Relaxed structures from a DFT study of F on O's site in amorphous InGaZnO4 of low density (4.75 g/cm³)

They can include metastable forms and reference structures, such as a clean host or a free molecule. Learned potentials proposed many of the starting structures, and made any amorphous part.

A periodic cell (FGa24In24O95Zn24, charge +1), relaxed in r2SCAN:
168
Lattice="13.9776 0 0 0 13.9776 0 0 0 13.9776" pbc="T T T"
In 5.846 4.047 0.011
O 2.134 1.349 0.248
O 12.793 3.045 0.233
In 0.561 4.405 0.212
O 13.201 0.341 0.272
O 13.467 10.233 0.271
O 10.525 12.602 0.28
Zn 3.947 0.524 0.356
O 2.375 5.654 0.477
O 10.676 5.358 0.569
O 10.273 9.588 0.711
Ga 10.654 7.739 0.789
Ga 8.858 5.596 0.891
O 8.781 7.418 0.881
O 7.563 11.487 1.127
In 11.688 10.982 1.162
Zn 10.889 3.657 1.377
In 5.292 7.486 1.359
Ga 12.842 1.644 1.539
In 8.395 9.485 1.494
O 0.329 7.533 1.602
O 3.373 8.319 1.574
O 6.335 9.191 1.603
Ga 2.066 7.005 1.666
In 0.852 11.841 1.65
O 4.228 11.356 1.947
O 5.733 3.584 2.045
O 4.652 0.62 2.057
Ga 6.021 11.003 2.057
O 12.918 12.412 2.203
Zn 1.824 1.233 2.27
O 0.234 4.649 2.281
O 1.997 13.336 2.445
O 2.849 2.889 2.507
O 11.324 7.27 2.464
O 11.519 2.432 2.645
O 8.647 4.893 2.613
Ga 3.24 9.896 2.604
Ga 4.617 2.312 2.83
O 1.453 10.189 2.774
O 0.063 1.662 2.874
In 13.16 6.422 3.025
Zn 3.783 13.086 3.029
O 5.541 6.41 3.133
Zn 6.785 4.695 3.211
O 11.951 10.139 3.15
Ga 1.851 4.213 3.276
O 2.36 6.111 3.285
O 8.974 9.577 3.507
O 6.293 11.052 3.9
Ga 12.529 11.744 3.874
In 13.01 2.979 4.133
Ga 4 6.028 4.144
In 10.917 8.629 4.076
In 9.976 5.161 4.196
O 3.903 9.574 4.258
O 12.094 4.986 4.357
Zn 0.452 9.541 4.353
O 5.07 2.074 4.564
O 13.255 7.876 4.602
O 11.085 12.603 4.581
Ga 7.673 10.138 4.665
O 0.882 3.717 4.761
O 3.54 4.402 4.843
O 3.986 12.992 4.925
O 9.952 7.003 5.033
O 6.667 5.042 5.141
Zn 6.31 7.02 5.126
O 13.831 11.266 5.068
In 4.687 11.137 5.396
Zn 5.168 3.648 5.609
O 9.314 3.75 5.586
Zn 4.853 0.528 5.702
O 4.45 6.912 5.667
Zn 3.418 8.434 5.731
O 7.226 8.599 5.652
Zn 10.113 11.382 5.659
O 8.24 11.455 5.848
O 12.199 2.849 6.15
Zn 2.018 4.468 6.058
O 1.5 8.749 6.102
O 10.47 9.508 6.054
Zn 11.775 13.399 6.119
O 6.73 0.378 6.229
O 13.54 0.072 6.353
Zn 10.186 2.365 6.434
Zn 12.425 4.813 6.357
Zn 0.492 12.419 6.461
In 13.824 7.537 6.612
In 8.976 7.986 6.58
Ga 7.282 12.698 6.792
In 7.723 4.353 6.853
O 0.301 5.513 6.885
O 3.805 9.887 7.059
O 5.802 11.667 7.112
O 10.731 0.739 7.231
O 5.867 3.472 7.452
O 8.475 6.12 7.546
O 10.848 11.97 7.484
Ga 2.046 9.731 7.63
O 4.443 1.263 7.67
In 12.79 1.511 7.697
O 1.452 11.471 7.775
O 2.567 4.331 7.876
O 13.068 8.849 7.902
O 11.626 5.481 7.974
In 6.727 1.396 8.056
In 11.246 9.813 8.055
O 8.451 2.775 8.203
Zn 4.003 3.152 8.228
Ga 9.912 13.356 8.334
O 8.106 13.467 8.273
O 9.997 8.097 8.439
Ga 0.888 4.631 8.49
Zn 4.71 11.044 8.456
Ga 10.016 6.245 8.571
O 13.943 2.991 8.809
F 11.115 2.677 9.238
O 1.601 8.873 9.192
O 13.343 0.272 9.27
O 2.477 13.773 9.31
Ga 4.037 0.735 9.416
Ga 2.108 11.99 9.497
Zn 13.847 9.716 9.574
Ga 9.324 3.312 9.72
In 1.069 1.321 9.823
In 12.209 4.502 9.78
O 12.12 10.569 9.762
O 5.825 0.811 9.946
O 0.093 5.527 9.859
O 3.647 11.148 9.902
O 3.093 2.295 10.001
O 9.922 5.024 9.957
O 10.488 13.401 10.039
In 12.455 12.581 10.159
O 0.587 11.586 10.428
Zn 2.057 8.175 10.888
O 8.855 2.392 11.206
Zn 9.583 0.437 11.392
Zn 1.006 5.527 11.542
O 2.705 6.564 11.622
O 1.181 0.998 11.802
O 11.863 4.125 11.774
In 6.344 0.728 11.977
O 0.677 9.009 11.991
O 11.344 0.936 12.191
In 2.868 2.355 12.242
O 12.63 12.341 12.215
O 1.405 3.834 12.398
In 0.3 11.048 12.443
O 4.347 0.726 12.52
O 8.101 13.692 12.453
O 4.199 3.935 12.736
Ga 11.606 2.632 12.794
Zn 11.828 5.7 12.936
Ga 8.496 3.018 12.969
Ga 3.525 5.653 12.997
O 13.792 6.038 13.053
O 6.824 2.32 13.203
O 11.655 7.612 13.262
Ga 11.791 13.518 13.303
Ga 0.932 0.204 13.402
O 7.872 4.676 13.64
In 13.651 8.136 13.636
O 1.359 12.402 13.639
O 10.045 2.692 13.843
O 5.163 6.147 13.829
Zn 8.6 12.634 13.973

A periodic cell (FGa24In24O95Zn24, charge +1), relaxed in HSE06:
168
Lattice="13.9776 0 0 0 13.9776 0 0 0 13.9776" pbc="T T T"
In 5.841 4.056 0.001
O 2.142 1.322 0.244
O 12.782 3.059 0.228
In 0.547 4.436 0.217
O 13.418 10.223 0.241
O 13.201 0.356 0.283
O 10.539 12.595 0.267
Zn 3.941 0.494 0.351
O 2.363 5.681 0.455
O 10.674 5.356 0.602
O 10.251 9.603 0.715
Ga 10.649 7.765 0.792
Ga 8.864 5.606 0.904
O 8.786 7.424 0.889
O 7.551 11.485 1.116
In 11.684 10.978 1.159
In 5.282 7.485 1.339
Zn 10.843 3.635 1.398
Ga 12.846 1.672 1.536
O 6.321 9.189 1.55
In 8.374 9.49 1.471
O 0.329 7.525 1.595
O 3.379 8.319 1.597
Ga 2.066 7.01 1.661
In 0.858 11.877 1.67
O 4.224 11.36 1.929
O 4.657 0.62 2.05
O 5.742 3.576 2.025
Ga 6.009 10.995 2.036
O 12.919 12.388 2.203
Zn 1.828 1.244 2.269
O 0.235 4.679 2.279
O 2.86 2.898 2.513
O 11.339 7.308 2.46
O 2.002 13.348 2.474
O 8.677 4.884 2.624
Ga 3.23 9.913 2.592
O 11.531 2.436 2.66
O 1.441 10.194 2.732
Ga 4.627 2.309 2.818
O 0.073 1.712 2.861
In 13.152 6.439 3.029
Zn 3.795 13.094 3.038
O 5.556 6.398 3.096
Zn 6.802 4.68 3.196
O 11.908 10.148 3.153
Ga 1.855 4.221 3.268
O 2.388 6.101 3.26
O 8.934 9.574 3.482
O 6.258 11.018 3.882
Ga 12.524 11.735 3.875
In 10.856 8.647 4.047
In 13.021 3.012 4.126
Ga 4.025 6.014 4.112
In 9.965 5.159 4.231
Zn 0.466 9.531 4.335
O 3.833 9.645 4.274
O 12.076 4.995 4.363
O 5.078 2.078 4.551
O 13.317 7.856 4.603
O 11.101 12.602 4.595
Ga 7.652 10.145 4.651
O 0.883 3.755 4.755
O 3.552 4.411 4.84
O 3.998 12.995 4.937
O 9.922 7.018 5.009
O 13.842 11.25 5.045
O 6.688 5.033 5.129
Zn 6.323 7.008 5.119
In 4.688 11.151 5.412
Zn 5.176 3.649 5.6
O 9.325 3.752 5.62
O 4.462 6.924 5.617
O 7.226 8.605 5.64
Zn 4.853 0.546 5.709
Zn 3.433 8.441 5.715
Zn 10.086 11.395 5.653
O 8.214 11.488 5.799
O 10.447 9.512 6.037
O 12.229 2.837 6.143
Zn 2.036 4.477 6.059
O 1.524 8.735 6.138
Zn 11.788 13.365 6.151
O 6.721 0.389 6.259
O 13.564 0.018 6.353
Zn 10.238 2.358 6.418
Zn 12.416 4.803 6.384
Zn 0.542 12.374 6.443
In 13.855 7.535 6.61
In 8.964 8 6.561
Ga 7.28 12.707 6.8
In 7.716 4.349 6.858
O 0.268 5.507 6.917
O 3.845 9.856 7.071
O 5.81 11.665 7.122
O 10.772 0.742 7.255
O 5.865 3.481 7.447
O 8.442 6.136 7.518
O 10.822 11.961 7.477
O 4.44 1.281 7.695
In 12.857 1.473 7.667
Ga 2.097 9.704 7.657
O 1.491 11.441 7.789
O 2.573 4.363 7.88
O 13.029 8.812 7.887
O 11.566 5.504 7.983
In 11.232 9.807 8.037
In 6.717 1.413 8.065
O 8.414 2.798 8.237
Zn 3.996 3.171 8.262
Ga 9.924 13.359 8.342
O 8.124 13.47 8.262
O 9.947 8.126 8.427
Ga 0.871 4.553 8.478
Zn 4.762 10.971 8.478
Ga 9.955 6.278 8.566
O 0.114 2.85 8.709
F 11.115 2.765 9.244
O 1.592 8.843 9.194
O 13.361 0.224 9.258
Ga 4.059 0.739 9.436
O 2.529 13.727 9.367
Zn 13.851 9.736 9.51
Ga 2.142 11.945 9.522
Ga 9.303 3.338 9.732
O 12.124 10.586 9.716
In 1.094 1.255 9.819
In 12.102 4.612 9.824
O 0.054 5.397 9.867
O 3.663 11.065 9.906
O 5.847 0.811 9.953
O 3.107 2.276 10.024
O 9.857 5.073 9.963
O 10.492 13.397 10.046
In 12.452 12.576 10.165
O 0.611 11.545 10.44
Zn 2.079 8.197 10.915
O 8.874 2.417 11.22
Zn 9.582 0.442 11.398
Zn 1 5.5 11.539
O 2.699 6.536 11.592
O 1.176 1.011 11.806
O 11.794 4.148 11.79
In 6.343 0.735 11.983
O 0.75 9.012 12.074
O 11.33 0.946 12.219
In 2.866 2.351 12.249
O 12.665 12.371 12.207
O 1.42 3.834 12.444
O 4.358 0.725 12.52
In 0.304 11.04 12.455
O 8.086 13.697 12.452
O 4.196 3.928 12.742
Ga 11.581 2.646 12.807
Ga 8.486 3.038 12.971
Ga 3.514 5.644 12.981
Zn 11.812 5.707 12.979
O 13.776 6.039 13.04
O 6.815 2.344 13.175
O 11.656 7.624 13.278
Ga 11.804 13.523 13.306
Ga 0.923 0.205 13.398
In 13.65 8.138 13.644
O 7.866 4.685 13.662
O 1.337 12.402 13.656
O 5.148 6.149 13.816
O 10.021 2.693 13.855
Zn 8.605 12.636 13.971

A periodic cell (FGa24In24O95Zn24, charge -1), relaxed in r2SCAN:
168
Lattice="13.9776 0 0 0 13.9776 0 0 0 13.9776" pbc="T T T"
In 5.761 4.108 0.147
O 2.266 1.268 0.222
O 12.757 3.046 0.186
In 0.527 4.418 0.195
O 13.312 0.328 0.264
Zn 4.18 0.625 0.315
O 13.441 10.18 0.275
O 10.55 12.637 0.301
O 2.327 5.678 0.443
O 10.648 5.362 0.56
O 10.256 9.648 0.615
Ga 10.641 7.803 0.719
O 8.78 7.486 0.901
Ga 8.867 5.668 1
O 7.549 11.588 1.092
In 11.695 10.992 1.163
In 5.283 7.551 1.333
Zn 10.864 3.649 1.352
In 8.395 9.573 1.449
Ga 12.873 1.653 1.484
O 3.349 8.359 1.536
O 6.329 9.268 1.493
Ga 2.06 7.025 1.639
O 0.316 7.522 1.577
In 0.868 11.851 1.705
O 4.199 11.374 1.948
Ga 6.005 11.058 2.02
O 4.657 0.646 2.093
Zn 1.864 1.229 2.209
O 5.671 3.66 2.178
O 12.928 12.429 2.206
O 0.232 4.664 2.26
O 11.356 7.37 2.371
O 2.852 2.908 2.466
O 1.969 13.347 2.541
O 11.528 2.398 2.58
Ga 3.211 9.906 2.608
O 8.681 4.898 2.682
O 0.109 1.719 2.8
O 1.425 10.181 2.831
Ga 4.589 2.33 2.901
In 13.124 6.434 2.999
Zn 3.777 13.104 3.045
O 5.58 6.479 3.102
O 2.392 6.129 3.24
O 11.893 10.206 3.151
Ga 1.861 4.23 3.254
Zn 6.822 4.749 3.256
O 8.962 9.666 3.451
O 6.266 11.067 3.866
Ga 12.531 11.781 3.89
In 10.902 8.644 4.033
In 13.029 3.003 4.067
Ga 4.039 6.04 4.093
O 3.911 9.521 4.231
O 12.086 4.98 4.269
In 9.992 5.168 4.297
Zn 0.401 9.497 4.45
O 5.002 2.053 4.635
O 13.133 7.867 4.603
Ga 7.667 10.18 4.627
O 11.108 12.674 4.602
O 0.902 3.744 4.737
O 3.556 4.418 4.777
O 9.738 7.09 4.853
O 3.988 12.949 4.94
Zn 6.306 7.076 5.13
O 13.822 11.272 5.084
O 6.645 5.09 5.167
In 4.665 11.08 5.393
Zn 5.141 3.67 5.628
O 9.317 3.75 5.646
O 4.441 6.933 5.625
O 7.198 8.671 5.645
Zn 10.132 11.414 5.641
Zn 3.292 8.378 5.675
Zn 4.815 0.491 5.755
O 8.251 11.474 5.817
Zn 2.05 4.533 6.041
O 10.478 9.528 6.003
O 12.2 2.801 6.056
O 1.384 8.603 6.077
Zn 11.775 13.488 6.146
O 6.704 0.304 6.234
O 13.549 0.07 6.43
Zn 12.486 4.677 6.397
Zn 10.205 2.39 6.543
In 8.974 8.05 6.541
Zn 0.446 12.395 6.531
In 13.515 7.386 6.671
Ga 7.27 12.643 6.829
In 7.712 4.402 6.876
O 0.348 5.419 6.899
O 3.685 9.839 7.004
O 5.807 11.551 7.121
O 10.76 0.764 7.336
O 11.709 6.152 7.311
O 5.87 3.466 7.431
O 8.525 6.176 7.487
O 10.865 11.96 7.465
Ga 1.897 9.626 7.57
O 4.472 1.222 7.694
In 12.897 1.595 7.766
O 2.746 4.481 7.842
O 13.143 9.034 7.768
O 1.432 11.406 7.811
In 6.763 1.413 8.002
In 11.262 9.851 8.039
O 8.419 2.804 8.185
Zn 3.967 3.099 8.22
O 0.734 2.569 8.332
O 8.145 13.435 8.261
Ga 1.003 4.424 8.438
Ga 10.188 6.308 8.357
O 9.975 8.181 8.428
Zn 4.695 10.848 8.423
Ga 9.952 13.335 8.367
O 1.548 8.796 9.183
O 13.393 0.219 9.321
O 2.709 13.585 9.404
Ga 4.19 0.683 9.469
O 10.122 4.878 9.537
Ga 2.202 11.822 9.525
Zn 13.848 9.701 9.563
In 12.166 3.885 9.672
In 1.251 1.109 9.751
Ga 9.042 3.39 9.825
O 0.045 5.111 9.812
O 12.141 10.523 9.803
O 5.978 0.821 9.925
O 3.677 10.864 9.912
O 3.237 2.217 10.031
F 10.225 1.99 10.14
O 10.517 13.158 10.07
In 12.534 12.528 10.18
O 0.662 11.532 10.475
Zn 2.046 8.119 10.867
O 8.018 2.982 11.269
Zn 9.724 0.303 11.372
Zn 0.933 5.41 11.455
O 2.645 6.475 11.554
O 11.696 4.101 11.726
O 1.277 0.933 11.773
In 6.521 1.103 11.926
O 0.732 8.963 12.037
In 2.914 2.335 12.224
O 12.686 12.309 12.249
O 11.372 0.903 12.268
O 1.441 3.801 12.441
O 8.192 13.878 12.443
O 4.511 0.827 12.48
In 0.337 10.993 12.484
Ga 11.527 2.637 12.778
O 4.213 3.939 12.758
Zn 11.765 5.68 12.85
Ga 3.468 5.632 12.964
O 13.741 5.994 12.982
Ga 8.356 3.198 13.088
O 11.623 7.598 13.19
Ga 11.878 13.497 13.347
Ga 1.043 0.148 13.382
O 6.803 2.322 13.593
In 13.626 8.083 13.61
O 1.404 12.338 13.683
O 9.954 2.736 13.789
O 7.76 4.821 13.806
O 5.077 6.189 13.834
Zn 8.617 12.769 13.964

A periodic cell (FGa24In24O95Zn24, charge -1), relaxed in HSE06:
168
Lattice="13.9776 0 0 0 13.9776 0 0 0 13.9776" pbc="T T T"
In 5.758 4.111 0.143
O 2.258 1.25 0.231
O 12.744 3.056 0.175
In 0.512 4.445 0.181
O 13.381 10.15 0.224
O 13.305 0.343 0.271
Zn 4.153 0.599 0.324
O 10.561 12.617 0.293
O 2.313 5.704 0.414
O 10.641 5.36 0.558
O 10.237 9.652 0.616
Ga 10.636 7.814 0.705
O 8.783 7.486 0.896
Ga 8.87 5.673 1.002
O 7.542 11.571 1.094
In 11.695 10.972 1.155
Zn 10.829 3.632 1.342
In 5.272 7.547 1.322
In 8.384 9.561 1.443
Ga 12.871 1.68 1.476
O 6.321 9.254 1.461
Ga 2.053 7.028 1.63
O 0.31 7.516 1.559
O 3.352 8.355 1.558
In 0.887 11.9 1.743
O 4.203 11.375 1.944
Ga 6.001 11.036 2.015
O 4.667 0.652 2.096
Zn 1.863 1.246 2.223
O 5.681 3.655 2.166
O 0.235 4.691 2.235
O 12.932 12.399 2.197
O 11.361 7.393 2.356
O 2.861 2.917 2.483
O 11.529 2.402 2.578
Ga 3.203 9.918 2.6
O 1.987 13.369 2.586
O 8.7 4.903 2.686
O 0.104 1.75 2.791
O 1.416 10.193 2.798
Ga 4.6 2.334 2.901
In 13.112 6.446 2.985
O 5.581 6.472 3.08
Zn 3.803 13.113 3.062
Ga 1.848 4.239 3.235
Zn 6.834 4.745 3.248
O 2.409 6.117 3.214
O 11.854 10.215 3.151
O 8.937 9.64 3.439
O 6.249 11.018 3.86
Ga 12.52 11.774 3.883
In 10.877 8.647 4.017
In 13.022 3.011 4.062
Ga 4.048 6.03 4.072
O 12.076 4.978 4.242
O 3.853 9.579 4.249
In 9.991 5.164 4.309
Zn 0.413 9.501 4.452
O 5.017 2.063 4.632
O 13.154 7.857 4.595
Ga 7.665 10.172 4.629
O 11.12 12.674 4.612
O 0.887 3.773 4.717
O 3.562 4.429 4.786
O 9.756 7.084 4.852
O 4.018 12.952 4.958
Zn 6.306 7.072 5.139
O 13.829 11.281 5.061
O 6.658 5.089 5.165
In 4.673 11.088 5.407
Zn 5.148 3.68 5.63
O 4.438 6.949 5.587
Zn 10.12 11.418 5.644
O 9.319 3.749 5.65
Zn 3.293 8.392 5.672
O 7.222 8.66 5.651
Zn 4.829 0.51 5.768
O 8.238 11.504 5.776
O 12.214 2.792 6.046
Zn 2.048 4.54 6.032
O 10.468 9.524 5.994
O 1.385 8.612 6.096
Zn 11.782 13.481 6.16
O 6.709 0.313 6.276
Zn 12.5 4.673 6.39
O 13.553 0.055 6.468
Zn 10.23 2.38 6.519
In 8.989 8.037 6.534
Zn 0.475 12.385 6.517
In 13.513 7.385 6.66
Ga 7.275 12.643 6.84
In 7.715 4.399 6.876
O 0.346 5.423 6.904
O 3.706 9.826 7.019
O 5.824 11.536 7.123
O 10.762 0.754 7.34
O 11.707 6.152 7.289
O 5.872 3.482 7.436
O 8.538 6.167 7.475
O 10.85 11.942 7.464
Ga 1.926 9.62 7.585
O 4.48 1.236 7.72
In 12.902 1.586 7.785
O 2.732 4.467 7.84
O 13.117 9.003 7.774
O 1.451 11.398 7.821
In 6.753 1.427 8.025
In 11.256 9.844 8.036
O 8.394 2.816 8.195
Zn 3.98 3.121 8.26
Ga 10.199 6.305 8.348
O 8.153 13.41 8.272
O 0.735 2.55 8.351
Ga 0.996 4.407 8.435
O 9.974 8.178 8.417
Zn 4.73 10.804 8.437
Ga 9.956 13.321 8.37
O 1.558 8.8 9.191
O 13.399 0.215 9.344
O 2.714 13.585 9.426
Ga 4.19 0.689 9.484
O 10.137 4.88 9.527
Zn 13.855 9.713 9.537
Ga 2.217 11.816 9.541
In 12.168 3.866 9.671
In 1.253 1.097 9.765
Ga 9.039 3.409 9.82
O 0.042 5.079 9.812
O 12.15 10.541 9.777
O 5.978 0.827 9.941
O 3.701 10.874 9.922
O 3.239 2.215 10.053
O 10.529 13.15 10.069
F 10.184 1.984 10.151
In 12.54 12.527 10.191
O 0.681 11.512 10.492
Zn 2.07 8.139 10.887
O 8.004 3.053 11.255
Zn 9.717 0.279 11.373
Zn 0.944 5.396 11.448
O 2.657 6.463 11.533
O 11.693 4.086 11.713
O 1.286 0.936 11.783
In 6.507 1.081 11.944
O 0.781 8.967 12.085
In 2.914 2.334 12.237
O 12.722 12.337 12.248
O 11.345 0.897 12.297
O 8.172 13.86 12.44
O 4.507 0.824 12.492
O 1.446 3.796 12.461
In 0.341 10.987 12.499
Ga 11.51 2.637 12.776
O 4.206 3.935 12.776
Zn 11.749 5.676 12.838
Ga 3.469 5.632 12.953
O 13.728 5.995 12.961
Ga 8.34 3.231 13.062
O 11.616 7.595 13.182
Ga 1.03 0.148 13.384
Ga 11.883 13.493 13.354
O 6.799 2.34 13.562
In 13.615 8.077 13.595
O 1.379 12.339 13.713
O 9.93 2.752 13.768
O 7.747 4.83 13.826
O 5.07 6.19 13.83
Zn 8.62 12.752 13.967
